Relaxed point defects in TiTa2ZnC2 (P63/mmc)

Each is one defect in a periodic cell, named by the atoms that it adds and removes. Nearby atoms may have rearranged, and its site needn't be the most stable one. Unless it was free, the lattice is the bulk crystal's, which may come from another functional.

One interstitial He atom (C28HeTa28Ti14Zn14), relaxed in r2SCAN with the lattice free:
85
Lattice="7.8154 -2.7073 -0.0001 1.563 -8.122 -0.0001 0.0004 -0.0003 -18.4741" pbc="T T T"
C 7.839 -9.926 -17.225
C 3.126 -7.218 -17.225
C 6.268 -7.22 -17.233
C 1.575 -4.532 -17.225
C 4.704 -4.525 -17.233
C 7.82 -4.517 -17.233
C 3.138 -1.811 -17.246
Ta 6.258 -9.029 -16.114
Ta 1.575 -6.323 -16.113
Ta 4.704 -6.329 -16.09
Ta 7.831 -6.317 -16.09
Ta 3.142 -3.611 -16.114
Ta 6.257 -3.615 -16.09
Ta 1.577 -0.915 -16.114
Zn 4.545 -8.163 -13.856
Zn 7.233 -7.832 -13.858
Zn 6.263 -5.419 -13.856
Zn 3.684 -5.058 -13.858
Zn 7.868 -3.37 -13.858
Zn 1.683 -2.827 -13.856
Zn 4.747 -2.564 -13.856
He 1.565 -6.318 -13.772
Ta 6.256 -9.029 -11.598
Ta 1.574 -6.323 -11.608
Ta 4.704 -6.329 -11.623
Ta 7.83 -6.317 -11.623
Ta 3.142 -3.611 -11.598
Ta 6.256 -3.616 -11.622
Ta 1.576 -0.915 -11.598
C 7.839 -9.925 -10.489
C 3.124 -7.218 -10.489
C 6.268 -7.22 -10.48
C 1.574 -4.534 -10.489
C 4.703 -4.526 -10.48
C 7.819 -4.517 -10.48
C 3.137 -1.811 -10.467
Ti 4.697 -8.124 -9.205
Ti 7.831 -8.127 -9.207
Ti 3.136 -5.425 -9.207
Ti 6.263 -5.421 -9.214
Ti 1.573 -2.719 -9.205
Ti 4.706 -2.712 -9.205
Ti 0.009 -0.003 -9.207
C 6.264 -9.03 -7.92
C 1.574 -6.323 -7.92
C 4.699 -6.324 -7.926
C 7.829 -6.324 -7.926
C 3.138 -3.617 -7.92
C 6.264 -3.614 -7.926
C 1.573 -0.909 -7.92
Ta 7.828 -9.934 -6.8
Ta 3.138 -7.224 -6.8
Ta 6.264 -7.222 -6.806
Ta 1.573 -4.519 -6.8
Ta 4.704 -4.52 -6.807
Ta 7.824 -4.52 -6.806
Ta 3.138 -1.811 -6.803
Zn 4.709 -8.122 -4.62
Zn 7.816 -8.124 -4.619
Zn 3.146 -5.413 -4.619
Zn 6.264 -5.42 -4.62
Zn 1.564 -2.708 -4.619
Zn 4.701 -2.725 -4.62
Zn 0.013 -0.017 -4.619
Ta 7.828 -9.934 -2.438
Ta 3.138 -7.224 -2.438
Ta 6.263 -7.222 -2.433
Ta 1.573 -4.518 -2.438
Ta 4.704 -4.519 -2.432
Ta 7.824 -4.52 -2.433
Ta 3.138 -1.811 -2.436
C 6.264 -9.029 -1.318
C 1.575 -6.323 -1.321
C 4.699 -6.324 -1.312
C 7.828 -6.324 -1.313
C 3.138 -3.616 -1.318
C 6.264 -3.613 -1.312
C 1.574 -0.908 -1.318
Ti 4.697 -8.124 -0.034
Ti 7.829 -8.126 -0.032
Ti 3.138 -5.423 -0.032
Ti 6.264 -5.42 -0.025
Ti 1.573 -2.718 -0.034
Ti 4.705 -2.712 -0.034
Ti 0.009 -0.004 -0.033
